Relaxed structures from a DFT study of C on O's site in a stack of monoclinic HfO2(010) between TiN(001) electrodes

They can include metastable forms and reference structures, such as a clean host or a free molecule. Learned potentials proposed many of the starting structures, and made any amorphous part.

A periodic cell (CHf56N60O111Ti60), relaxed in r2SCAN:
288
Lattice="10.59 0 0 3.6134 10.0883 0 0.1023 0.1834 29.9502" pbc="T T T"
Ti 3.273 1.421 0.03
N 10.043 4.509 0.013
Ti 8.004 4.927 0.032
N 5.94 5.336 0.034
Ti 3.873 5.841 0.008
N 12.398 6.192 0.034
Ti 6.266 7.438 0.033
Ti 8.626 9.128 0.004
N 6.558 9.511 0.025
N 9.393 0.278 0.076
Ti 7.353 0.699 0.056
N 5.286 1.123 0.076
Ti 9.681 2.398 0.079
Ti 5.684 3.212 0.059
Ti 12.048 4.146 0.07
N 10.69 8.698 0.08
Ti 4.458 9.867 0.08
Ti 12.676 8.287 0.178
N 7.353 0.72 2.149
N 3.241 1.549 2.095
Ti 1.185 1.97 2.104
N 9.721 2.41 2.129
Ti 7.669 2.831 2.14
N 5.614 3.24 2.118
Ti 3.557 3.669 2.083
N 1.5 4.076 2.121
Ti 10.043 4.517 2.124
N 7.982 4.927 2.111
Ti 5.927 5.345 2.122
N 3.871 5.761 2.098
N 10.347 6.606 2.131
Ti 8.292 7.026 2.13
N 6.245 7.432 2.11
Ti 4.2 7.846 2.115
N 12.711 8.284 2.147
N 8.599 9.12 2.135
Ti 6.559 9.527 2.133
N 4.487 9.955 2.131
Ti 9.403 0.32 2.163
Ti 5.292 1.124 2.163
Ti 12.395 6.166 2.155
Ti 10.634 8.703 2.181
N 5.293 1.147 4.248
Ti 3.234 1.569 4.228
N 1.184 1.985 4.21
Ti 9.72 2.415 4.235
N 7.66 2.833 4.242
Ti 5.601 3.261 4.223
N 3.551 3.669 4.226
Ti 1.496 4.097 4.232
N 5.917 5.348 4.243
Ti 3.867 5.762 4.215
Ti 6.228 7.443 4.248
N 4.178 7.862 4.234
N 6.542 9.549 4.245
Ti 4.485 9.965 4.234
N 9.403 0.309 4.256
Ti 7.354 0.73 4.275
N 10.028 4.517 4.251
Ti 7.975 4.936 4.253
N 12.401 6.19 4.267
Ti 10.342 6.611 4.287
N 8.287 7.032 4.25
Ti 12.71 8.292 4.271
N 10.652 8.717 4.278
Ti 8.597 9.12 4.268
Ti 5.288 1.175 6.33
N 3.233 1.579 6.337
Ti 1.193 2.017 6.301
N 9.711 2.424 6.33
Ti 7.636 2.848 6.34
Ti 3.55 3.682 6.345
Ti 4.176 7.843 6.346
N 4.485 9.979 6.334
Ti 9.414 0.317 6.362
N 7.35 0.743 6.386
N 5.594 3.258 6.384
N 1.495 4.104 6.352
Ti 10.029 4.531 6.39
N 7.959 4.941 6.365
Ti 5.889 5.344 6.356
N 3.86 5.767 6.379
Ti 12.418 6.198 6.393
N 10.341 6.626 6.383
Ti 8.273 7.037 6.369
N 6.226 7.447 6.363
N 12.714 8.303 6.362
Ti 10.646 8.726 6.396
N 8.592 9.145 6.369
Ti 6.536 9.553 6.368
N 5.29 1.151 8.443
Ti 3.211 1.607 8.41
N 1.177 2.021 8.365
Ti 9.734 2.412 8.375
N 7.637 2.853 8.445
Ti 1.502 4.06 8.41
Ti 7.905 4.914 8.411
Ti 10.285 6.654 8.423
N 4.179 7.882 8.407
Ti 12.786 8.34 8.41
Ti 8.581 9.188 8.394
Ti 4.495 10.014 8.384
N 9.43 0.344 8.535
Ti 7.328 0.841 8.451
N 3.521 3.659 8.483
N 8.281 7.056 8.516
Ti 6.202 7.457 8.454
Ti 5.577 3.183 8.571
N 10.006 4.539 8.554
N 5.919 5.33 8.593
Ti 3.929 5.745 8.63
N 12.401 6.244 8.579
N 10.632 8.754 8.583
N 6.539 9.569 8.551
O 3.084 1.541 10.434
O 9.799 2.435 10.437
O 7.564 0.681 10.544
O 6.294 7.54 10.504
O 12.627 8.434 10.532
O 4.486 9.983 10.495
O 5.333 3.198 10.569
O 11.997 4.279 10.562
O 7.968 5.124 10.583
O 10.254 6.676 10.624
C 3.876 5.606 10.675
O 8.563 9.031 10.684
Hf 9.947 4.352 10.771
Hf 12.608 6.352 10.808
Hf 10.616 8.943 10.839
Hf 6.419 9.683 10.77
Hf 9.613 0.497 10.905
Hf 5.85 5.006 11.233
Hf 8.132 7.064 11.212
Hf 3.286 3.347 11.286
O 9.655 1.259 12.794
O 6.988 3.811 12.816
O 4.395 4.329 12.833
O 9.749 4.257 12.801
O 6.642 6.348 12.759
O 11.281 8.963 12.803
O 6.583 9.171 12.76
O 4.162 1.695 12.918
O 12.255 6.161 12.895
O 1.936 3.34 12.958
O 9.084 6.976 12.979
O 3.658 8.662 13.085
Hf 5.251 7.735 13.719
Hf 5.539 2.9 13.848
Hf 10.773 2.776 13.868
Hf 10.875 7.237 13.942
Hf 8.112 5.16 14.011
Hf 2.827 4.926 14.169
Hf 12.944 9.851 14.218
Hf 3.895 0.181 14.278
O 5.698 1.109 14.82
O 4.487 6.158 14.807
O 10.924 1.026 14.901
O 9.766 6.039 15.14
O 9.497 3.56 15.324
O 6.837 3.805 15.339
O 11.375 8.658 15.338
O 5.999 8.8 15.268
O 1.503 3.744 15.372
O 4.181 3.676 15.367
O 8.617 8.882 15.383
O 7.166 6.288 15.496
O 12.403 6.26 15.498
O 8.262 1.038 15.639
O 3.367 8.777 15.642
O 2.918 1.154 15.708
Hf 5.569 5.151 16.344
Hf 10.128 10.09 16.318
Hf 10.846 5.033 16.47
Hf 4.785 10.107 16.455
Hf 8.187 2.766 16.756
Hf 7.412 7.893 16.777
Hf 2.904 2.841 16.872
Hf 12.672 7.853 16.917
O 6.456 1.75 17.44
O 1.173 1.784 17.52
O 5.639 6.846 17.473
O 10.964 6.762 17.592
O 4.33 4.227 17.869
O 6.959 4.225 17.929
O 9.593 4.18 17.884
O 6.203 9.265 17.915
O 8.844 9.256 17.895
O 1.685 4.222 17.986
O 11.472 9.238 17.96
O 3.542 9.28 18.031
O 3.831 1.786 18.335
O 9.087 1.765 18.329
O 3.038 6.761 18.296
O 8.294 6.792 18.258
Hf 5.588 2.838 18.949
Hf 10.83 2.827 19.006
Hf 4.75 7.861 18.999
Hf 10.009 7.868 18.99
Hf 8.24 5.058 19.405
Hf 7.457 10.129 19.406
Hf 12.718 10.137 19.442
Hf 2.985 5.068 19.454
O 5.576 1.113 20.094
O 10.822 1.121 20.108
O 4.702 6.137 20.108
O 9.957 6.146 20.122
O 5.998 8.769 20.434
O 1.544 3.701 20.475
O 6.848 3.686 20.46
O 9.476 3.689 20.547
O 11.281 8.755 20.486
O 4.21 3.697 20.561
O 3.355 8.743 20.583
O 8.65 8.755 20.561
O 2.919 1.093 20.91
O 7.31 6.155 20.86
O 12.649 6.164 20.916
O 8.197 1.099 20.979
Hf 5.633 5.086 21.578
Hf 10.907 5.106 21.557
Hf 4.765 10.19 21.572
Hf 10.066 10.174 21.598
Hf 2.917 2.799 22.023
Hf 7.337 7.867 21.97
Hf 12.651 7.901 22.01
Hf 8.242 2.817 22.087
O 1.181 1.817 22.689
O 5.602 6.837 22.695
O 10.955 6.791 22.749
O 6.477 1.762 22.822
O 9.623 4.314 23.025
O 1.767 4.214 23.096
O 4.337 4.244 23.097
O 6.963 4.211 23.097
O 6.155 9.29 23.059
O 8.758 9.318 23.095
O 11.432 9.266 23.116
O 3.472 9.374 23.059
O 8.28 6.832 23.418
O 9.289 1.804 23.545
O 3.758 1.803 23.607
O 2.981 6.932 23.575
Hf 4.734 8.069 24.134
Hf 10.895 3.014 24.19
Hf 9.967 7.882 24.154
Hf 5.483 2.875 24.255
Hf 3.003 5.177 24.519
Hf 8.184 5.128 24.575
Hf 7.369 10.047 24.607
Hf 12.631 10.084 24.638
O 5.214 1.233 25.529
O 11.867 4.802 25.457
O 4.758 6.547 25.524
O 9.373 3.767 25.626
O 6.795 3.917 25.605
O 9.623 6.335 25.581
O 8.578 8.701 25.597
O 11.162 8.868 25.569
O 5.871 9.057 25.604
O 0.917 1.846 25.653
O 4.134 3.954 25.724
O 3.308 8.846 25.684
O 7.994 1.333 25.774
Hf 10.019 10.143 26.622
Hf 6.028 5.447 26.905
Hf 10.52 4.882 27.022
Hf 7.91 2.872 27.202
Hf 8.487 7.279 27.224
Hf 4.577 8.159 27.186
Hf 1.15 1.849 27.632
O 8.12 5.079 27.736
O 3.172 1.852 27.829
Hf 3.705 3.782 27.769
O 6.434 7.376 27.756
O 9.867 2.823 27.896
O 5.822 3.543 27.902
O 1.628 4.067 27.893
O 4.113 5.961 27.858
O 10.373 6.667 27.935
O 4.487 10.008 27.943
O 8.896 9.175 27.989
O 7.312 1.107 28.065
N 4.263 8.033 29.795
N 1.267 2.105 29.907
N 7.786 3.013 29.917
N 3.67 3.835 29.898
Ti 10.478 6.791 29.944
N 8.401 7.193 29.889

A periodic cell (CHf56N60O111Ti60), relaxed in r2SCAN:
288
Lattice="10.59 0 0 3.6134 10.0883 0 0.1023 0.1834 29.9502" pbc="T T T"
Ti 3.266 1.356 0.034
N 10.035 4.448 0.007
Ti 7.993 4.868 0.036
N 5.932 5.272 0.03
Ti 3.867 5.773 0.014
N 12.39 6.125 0.031
Ti 10.369 6.546 0.001
Ti 6.253 7.38 0.034
Ti 8.621 9.064 0.012
N 6.549 9.448 0.026
N 9.386 0.212 0.074
Ti 7.347 0.635 0.061
N 5.28 1.059 0.073
Ti 9.672 2.33 0.082
Ti 5.677 3.146 0.059
Ti 12.039 4.081 0.072
N 10.682 8.633 0.08
Ti 4.445 9.808 0.075
Ti 12.667 8.22 0.177
N 3.236 1.473 2.099
Ti 1.179 1.891 2.101
N 9.713 2.334 2.13
Ti 7.659 2.755 2.127
N 5.607 3.164 2.127
Ti 3.554 3.59 2.079
N 1.493 3.998 2.116
Ti 10.032 4.438 2.133
N 7.974 4.852 2.112
Ti 5.921 5.267 2.127
N 3.864 5.685 2.097
N 10.337 6.532 2.126
Ti 8.279 6.954 2.121
N 6.237 7.357 2.114
Ti 4.194 7.772 2.108
N 12.705 8.208 2.145
N 8.591 9.048 2.136
Ti 6.553 9.453 2.136
N 4.48 9.879 2.13
Ti 9.393 0.248 2.169
N 7.345 0.647 2.156
Ti 5.287 1.055 2.162
Ti 12.389 6.09 2.153
Ti 10.627 8.629 2.184
Ti 3.227 1.482 4.231
N 1.178 1.896 4.215
Ti 9.71 2.322 4.232
N 3.544 3.581 4.229
Ti 1.496 4 4.218
N 10.024 4.423 4.239
N 5.911 5.262 4.245
Ti 3.857 5.674 4.211
N 8.28 6.944 4.246
N 4.17 7.774 4.236
N 6.534 9.46 4.248
Ti 4.48 9.877 4.241
N 9.397 0.219 4.261
Ti 7.346 0.649 4.282
N 5.288 1.059 4.253
N 7.657 2.744 4.26
Ti 5.602 3.172 4.251
Ti 7.966 4.845 4.255
N 12.395 6.099 4.261
Ti 10.333 6.527 4.276
Ti 6.221 7.357 4.255
Ti 12.705 8.2 4.266
N 10.646 8.627 4.274
Ti 8.59 9.032 4.274
Ti 5.284 1.071 6.343
N 3.227 1.479 6.345
Ti 1.175 1.915 6.311
Ti 10.03 4.407 6.34
N 4.478 9.876 6.345
Ti 9.411 0.208 6.359
N 7.345 0.641 6.383
N 9.709 2.315 6.363
Ti 7.649 2.744 6.397
N 5.594 3.162 6.381
Ti 3.545 3.579 6.355
N 1.49 3.994 6.357
N 7.958 4.839 6.361
Ti 5.877 5.261 6.355
N 3.85 5.667 6.375
Ti 12.404 6.09 6.378
N 10.335 6.52 6.367
Ti 8.276 6.919 6.376
N 6.219 7.351 6.365
Ti 4.162 7.748 6.356
N 12.7 8.2 6.371
Ti 10.639 8.641 6.38
N 8.585 9.041 6.369
Ti 6.526 9.454 6.372
Ti 7.333 0.66 8.423
N 5.288 1.052 8.439
Ti 3.217 1.486 8.422
N 1.178 1.888 8.394
N 10.022 4.416 8.432
Ti 7.98 4.827 8.415
Ti 10.291 6.499 8.406
Ti 6.202 7.326 8.439
N 4.161 7.774 8.422
Ti 12.732 8.233 8.436
Ti 8.59 9.07 8.404
Ti 4.466 9.901 8.4
N 9.411 0.2 8.536
Ti 9.771 2.307 8.471
Ti 5.552 3.13 8.47
N 3.535 3.545 8.507
Ti 1.466 3.924 8.473
N 8.276 6.923 8.548
N 7.649 2.738 8.61
N 5.897 5.25 8.554
Ti 3.883 5.675 8.621
N 12.377 6.107 8.552
N 10.623 8.671 8.569
N 6.528 9.444 8.557
O 3.18 1.404 10.471
O 9.654 2.152 10.456
O 1.559 4.019 10.486
O 7.869 4.837 10.512
O 10.311 6.715 10.472
O 4.523 9.875 10.484
O 5.591 3.23 10.584
C 3.792 5.59 10.649
O 6.371 7.305 10.577
O 12.526 8.304 10.558
O 8.519 8.914 10.566
O 7.487 0.671 10.655
Hf 12.364 6.016 10.745
Hf 6.482 9.534 10.759
Hf 7.784 2.754 10.866
Hf 10.549 8.817 11.017
Hf 8.327 6.776 11.098
Hf 9.693 0.137 11.154
Hf 3.349 3.266 11.25
Hf 5.746 5.23 11.179
O 9.497 7.689 12.591
O 7.146 6.059 12.715
O 9.512 1.485 12.829
O 7.169 3.28 12.789
O 4.529 4.342 12.804
O 6.4 9.172 12.827
O 11.531 9.261 12.831
O 4.182 1.666 12.914
O 2.036 3.429 12.937
O 9.711 4.404 12.917
O 12.281 6.279 12.887
O 3.54 9.126 12.863
Hf 10.767 2.954 13.732
Hf 5.525 2.864 13.856
Hf 10.955 7.411 13.916
Hf 4.868 8.123 13.888
Hf 2.859 5.003 14.094
Hf 8.187 4.99 14.115
Hf 3.86 0.173 14.299
Hf 12.819 10.149 14.283
O 4.526 6.278 14.653
O 5.629 1.142 14.902
O 10.886 1.183 14.922
O 9.782 6.168 14.969
O 6.805 3.83 15.294
O 1.494 3.875 15.315
O 6.001 8.925 15.336
O 9.49 3.648 15.389
O 4.172 3.797 15.35
O 3.439 8.79 15.419
O 11.375 8.801 15.365
O 8.595 8.913 15.418
O 12.447 6.359 15.493
O 7.233 6.276 15.607
O 8.201 1.168 15.695
O 2.912 1.259 15.685
Hf 5.571 5.239 16.31
Hf 1.168 0.176 16.449
Hf 10.829 5.141 16.411
Hf 10.079 10.154 16.395
Hf 8.17 2.878 16.829
Hf 7.386 7.934 16.8
Hf 2.894 2.96 16.851
Hf 12.673 7.938 16.88
O 5.558 6.943 17.418
O 6.442 1.829 17.488
O 1.176 1.897 17.519
O 10.93 6.884 17.519
O 1.658 4.34 17.946
O 4.311 4.315 17.854
O 6.931 4.318 17.913
O 9.586 4.292 17.886
O 6.166 9.347 17.938
O 8.821 9.328 17.921
O 3.495 9.357 17.902
O 11.457 9.316 17.969
O 3.802 1.871 18.322
O 9.083 1.855 18.334
O 2.983 6.868 18.308
O 8.258 6.876 18.303
Hf 5.547 2.919 18.966
Hf 10.821 2.927 19.007
Hf 9.999 7.931 19.006
Hf 4.718 7.954 18.988
Hf 9.083 0.127 19.443
Hf 8.227 5.131 19.422
Hf 2.97 5.153 19.441
Hf 7.431 10.206 19.415
O 5.543 1.19 20.109
O 10.822 1.181 20.072
O 4.71 6.209 20.067
O 9.968 6.198 20.105
O 6.834 3.755 20.448
O 5.977 8.829 20.439
O 9.465 3.75 20.547
O 1.539 3.771 20.451
O 3.329 8.817 20.534
O 11.264 8.816 20.485
O 4.189 3.78 20.561
O 8.631 8.821 20.564
O 2.899 1.161 20.91
O 7.308 6.214 20.878
O 12.65 6.224 20.919
O 8.178 1.16 20.961
Hf 6.43 0.138 21.605
Hf 1.136 0.165 21.568
Hf 5.618 5.152 21.582
Hf 10.903 5.154 21.569
Hf 2.909 2.861 22.035
Hf 7.32 7.928 21.985
Hf 12.638 7.957 22.012
Hf 8.231 2.868 22.097
O 1.162 1.879 22.671
O 10.937 6.848 22.731
O 5.576 6.894 22.686
O 6.469 1.809 22.819
O 9.615 4.354 23.022
O 3.453 9.409 23.032
O 1.753 4.272 23.088
O 4.326 4.291 23.102
O 6.946 4.261 23.087
O 6.128 9.349 23.062
O 11.412 9.316 23.112
O 8.736 9.357 23.097
O 8.252 6.867 23.424
O 9.272 1.841 23.538
O 3.737 1.841 23.604
O 2.953 6.97 23.573
Hf 4.707 8.115 24.146
Hf 10.886 3.053 24.201
Hf 9.942 7.91 24.161
Hf 5.465 2.904 24.263
Hf 3.005 5.221 24.54
Hf 8.167 5.155 24.589
Hf 7.345 10.077 24.625
Hf 12.615 10.116 24.643
O 5.198 1.25 25.527
O 11.863 4.802 25.459
O 4.716 6.562 25.52
O 0.893 1.84 25.637
O 9.367 3.779 25.62
O 6.791 3.913 25.597
O 9.613 6.35 25.575
O 8.554 8.716 25.596
O 11.147 8.883 25.564
O 5.86 9.062 25.606
O 4.136 3.967 25.722
O 3.295 8.871 25.674
O 7.967 1.348 25.765
Hf 9.993 10.142 26.626
Hf 6.011 5.419 26.909
Hf 10.515 4.854 27.037
Hf 7.896 2.853 27.216
Hf 8.475 7.26 27.231
Hf 4.549 8.117 27.207
Hf 1.138 1.81 27.627
O 8.103 5.053 27.73
O 3.162 1.801 27.801
Hf 3.699 3.729 27.774
O 4.101 5.911 27.849
O 6.414 7.348 27.751
O 9.855 2.787 27.886
O 5.817 3.5 27.889
O 1.62 4.019 27.884
O 10.36 6.635 27.934
O 4.476 9.969 27.94
O 8.892 9.144 27.988
O 7.318 1.068 28.062
N 4.252 7.972 29.776
N 1.26 2.042 29.897
N 7.778 2.954 29.911
N 3.662 3.768 29.894
N 8.391 7.135 29.883

A periodic cell (CHf56N60O111Ti60), relaxed in r2SCAN:
288
Lattice="10.59 0 0 3.6134 10.0883 0 0.1023 0.1834 29.9502" pbc="T T T"
Ti 3.247 1.388 0.032
Ti 7.977 4.902 0.033
N 5.914 5.304 0.018
Ti 3.844 5.805 0.01
N 12.371 6.162 0.019
Ti 10.354 6.581 -0.001
Ti 6.234 7.411 0.029
Ti 8.597 9.101 0.01
N 6.53 9.48 0.021
N 9.366 0.248 0.068
Ti 7.327 0.666 0.063
N 5.26 1.093 0.072
Ti 9.654 2.366 0.077
Ti 5.659 3.178 0.058
Ti 12.021 4.116 0.064
N 10.661 8.671 0.074
Ti 4.427 9.841 0.076
Ti 12.647 8.259 0.164
N 7.324 0.687 2.148
N 3.212 1.512 2.094
Ti 1.155 1.931 2.097
N 9.692 2.375 2.123
Ti 7.641 2.797 2.131
N 5.586 3.205 2.116
Ti 3.531 3.627 2.07
N 1.472 4.039 2.107
Ti 10.012 4.479 2.111
N 7.953 4.893 2.104
Ti 5.9 5.312 2.112
N 3.843 5.726 2.082
Ti 12.367 6.133 2.145
N 10.315 6.574 2.118
Ti 8.259 6.994 2.122
N 6.215 7.398 2.109
Ti 4.172 7.817 2.094
N 12.683 8.25 2.133
N 8.568 9.087 2.13
Ti 6.526 9.492 2.129
N 4.458 9.921 2.131
Ti 9.376 0.287 2.156
Ti 5.262 1.09 2.16
Ti 10.605 8.672 2.175
N 5.261 1.106 4.245
Ti 3.201 1.529 4.224
N 1.152 1.945 4.208
Ti 9.69 2.372 4.223
N 7.631 2.794 4.235
Ti 5.568 3.222 4.226
N 3.521 3.628 4.216
Ti 1.47 4.049 4.209
N 9.998 4.477 4.232
Ti 7.943 4.899 4.24
N 5.887 5.309 4.238
Ti 3.842 5.719 4.185
N 12.371 6.149 4.232
N 8.255 6.993 4.244
Ti 6.195 7.404 4.249
N 4.147 7.822 4.226
N 6.508 9.508 4.249
Ti 4.452 9.924 4.234
N 9.372 0.268 4.256
Ti 7.321 0.687 4.27
Ti 10.307 6.577 4.26
Ti 12.68 8.258 4.259
N 10.62 8.679 4.268
Ti 8.565 9.081 4.267
Ti 5.25 1.124 6.329
N 3.197 1.534 6.343
Ti 1.157 1.959 6.305
N 9.678 2.38 6.322
Ti 7.608 2.805 6.333
Ti 3.514 3.644 6.336
N 1.465 4.053 6.325
N 3.832 5.719 6.342
Ti 12.395 6.141 6.321
Ti 4.146 7.793 6.348
N 12.676 8.258 6.344
N 4.445 9.929 6.347
Ti 9.38 0.288 6.368
N 7.313 0.698 6.389
N 5.561 3.213 6.375
Ti 9.995 4.481 6.363
N 7.925 4.901 6.356
Ti 5.858 5.308 6.357
N 10.309 6.583 6.355
Ti 8.231 6.996 6.366
N 6.19 7.404 6.367
Ti 10.61 8.68 6.377
N 8.556 9.1 6.368
Ti 6.491 9.507 6.381
N 5.248 1.111 8.436
Ti 3.171 1.553 8.427
N 1.135 1.959 8.359
Ti 9.692 2.4 8.369
N 7.605 2.81 8.432
Ti 1.493 4.053 8.405
Ti 7.894 4.869 8.409
N 12.367 6.163 8.415
Ti 10.316 6.591 8.397
N 4.13 7.817 8.447
Ti 12.715 8.202 8.384
Ti 8.558 9.155 8.411
Ti 4.422 9.957 8.403
N 9.379 0.324 8.549
Ti 7.289 0.783 8.459
Ti 5.548 3.14 8.509
N 3.495 3.613 8.486
N 9.993 4.497 8.519
N 8.246 7.006 8.505
Ti 6.16 7.396 8.453
N 5.886 5.288 8.586
N 10.601 8.698 8.592
N 6.48 9.521 8.584
Ti 3.82 5.729 8.679
O 9.681 2.484 10.423
O 12.6 8.449 10.42
O 3.057 1.501 10.479
O 12.023 4.027 10.465
O 7.984 5.075 10.539
O 10.215 6.594 10.505
O 6.314 7.459 10.546
O 8.541 9.029 10.518
O 7.462 0.594 10.608
O 5.331 3.172 10.564
O 4.39 9.865 10.607
Hf 10.096 4.426 10.696
C 3.9 5.564 10.655
Hf 6.377 9.64 10.784
Hf 9.497 0.587 10.872
Hf 10.609 8.794 10.899
Hf 5.915 4.927 11.15
Hf 8.212 7.052 11.111
Hf 3.257 3.403 11.215
Hf 3.078 7.192 11.551
O 9.6 7.839 12.576
O 9.8 1.34 12.804
O 7.007 3.716 12.833
O 9.772 4.328 12.784
O 7.145 6.277 12.79
O 6.78 9.103 12.797
O 11.957 9.06 12.79
O 4.439 4.378 12.854
O 12.464 6.283 12.924
O 4.27 7.977 12.858
O 4.15 1.709 12.967
O 1.992 3.437 12.974
Hf 10.851 2.869 13.821
Hf 5.504 2.897 13.856
Hf 11.029 7.401 13.891
Hf 5.824 7.465 13.882
Hf 8.163 4.888 14.098
Hf 2.903 4.95 14.216
Hf 3.932 0.198 14.296
Hf 12.864 10.136 14.345
O 5.728 1.113 14.841
O 4.584 6.118 14.898
O 9.834 6.111 14.887
O 10.931 1.173 14.973
O 9.471 3.632 15.314
O 6.054 8.833 15.338
O 11.344 8.776 15.345
O 4.193 3.667 15.409
O 1.504 3.82 15.381
O 6.845 3.803 15.378
O 7.168 6.337 15.442
O 12.455 6.327 15.519
O 3.336 8.878 15.51
O 8.626 8.906 15.459
O 8.227 1.15 15.664
O 2.92 1.191 15.715
Hf 5.578 5.148 16.418
Hf 10.84 5.144 16.413
Hf 4.805 10.145 16.434
Hf 10.093 10.124 16.395
Hf 8.193 2.841 16.848
Hf 7.424 7.94 16.846
Hf 2.893 2.864 16.902
Hf 12.703 7.924 16.891
O 1.193 1.803 17.549
O 6.468 1.798 17.493
O 5.665 6.864 17.507
O 10.943 6.855 17.525
O 9.606 4.238 17.853
O 4.328 4.256 17.899
O 6.205 9.297 17.949
O 8.842 9.294 17.946
O 1.667 4.286 17.967
O 6.975 4.26 17.963
O 3.545 9.299 17.969
O 11.483 9.293 17.964
O 9.105 1.804 18.337
O 3.023 6.811 18.29
O 8.319 6.809 18.268
O 3.833 1.815 18.356
Hf 5.573 2.866 19.01
Hf 10.842 2.879 19.007
Hf 4.745 7.899 19.017
Hf 10.026 7.901 19.019
Hf 8.253 5.099 19.45
Hf 2.975 5.114 19.461
Hf 7.445 10.163 19.453
Hf 12.725 10.174 19.465
O 5.562 1.145 20.131
O 10.831 1.152 20.102
O 4.697 6.172 20.11
O 9.983 6.17 20.116
O 1.55 3.735 20.466
O 6.847 3.721 20.481
O 9.48 3.718 20.541
O 5.992 8.8 20.454
O 11.286 8.787 20.489
O 4.204 3.736 20.575
O 3.35 8.779 20.568
O 8.651 8.775 20.574
O 2.913 1.129 20.931
O 7.31 6.191 20.869
O 12.652 6.198 20.921
O 8.195 1.13 20.973
Hf 1.146 0.137 21.595
Hf 5.627 5.121 21.606
Hf 10.917 5.124 21.582
Hf 10.068 10.192 21.631
Hf 7.333 7.899 22.002
Hf 12.654 7.927 22.032
Hf 2.915 2.834 22.052
Hf 8.24 2.841 22.111
O 1.17 1.855 22.69
O 10.949 6.822 22.743
O 5.597 6.865 22.706
O 6.48 1.782 22.833
O 9.616 4.33 23.017
O 6.953 4.235 23.104
O 1.758 4.251 23.095
O 4.328 4.271 23.111
O 6.144 9.32 23.072
O 8.749 9.333 23.104
O 11.43 9.291 23.122
O 3.466 9.39 23.058
O 8.273 6.84 23.422
O 9.279 1.821 23.549
O 3.746 1.819 23.614
O 2.969 6.947 23.578
Hf 10.884 3.043 24.216
Hf 9.954 7.888 24.174
Hf 4.721 8.093 24.169
Hf 5.469 2.888 24.277
Hf 8.163 5.145 24.604
Hf 3.002 5.202 24.554
Hf 7.349 10.061 24.638
Hf 12.627 10.104 24.663
O 5.204 1.238 25.536
O 11.851 4.794 25.459
O 4.717 6.54 25.525
O 0.878 1.826 25.644
O 9.361 3.776 25.622
O 6.782 3.91 25.611
O 9.609 6.342 25.584
O 8.562 8.703 25.596
O 11.154 8.872 25.571
O 5.862 9.063 25.615
O 4.123 3.942 25.721
O 3.296 8.849 25.69
O 7.978 1.339 25.779
Hf 10.001 10.136 26.632
Hf 6.006 5.433 26.919
Hf 10.498 4.868 27.048
Hf 7.884 2.861 27.228
Hf 8.465 7.274 27.243
Hf 4.529 8.122 27.242
Hf 1.126 1.826 27.636
O 8.099 5.067 27.729
O 3.149 1.82 27.806
Hf 3.685 3.747 27.779
O 4.086 5.926 27.844
O 6.402 7.362 27.753
O 9.844 2.807 27.888
O 5.802 3.519 27.893
O 1.608 4.042 27.882
O 10.351 6.661 27.93
O 4.459 9.989 27.938
O 8.87 9.167 27.985
O 7.295 1.085 28.066
N 4.233 8.002 29.751
N 1.242 2.075 29.894
N 7.761 2.987 29.901
N 3.644 3.799 29.892
N 10.119 4.665 29.943
N 8.372 7.168 29.872
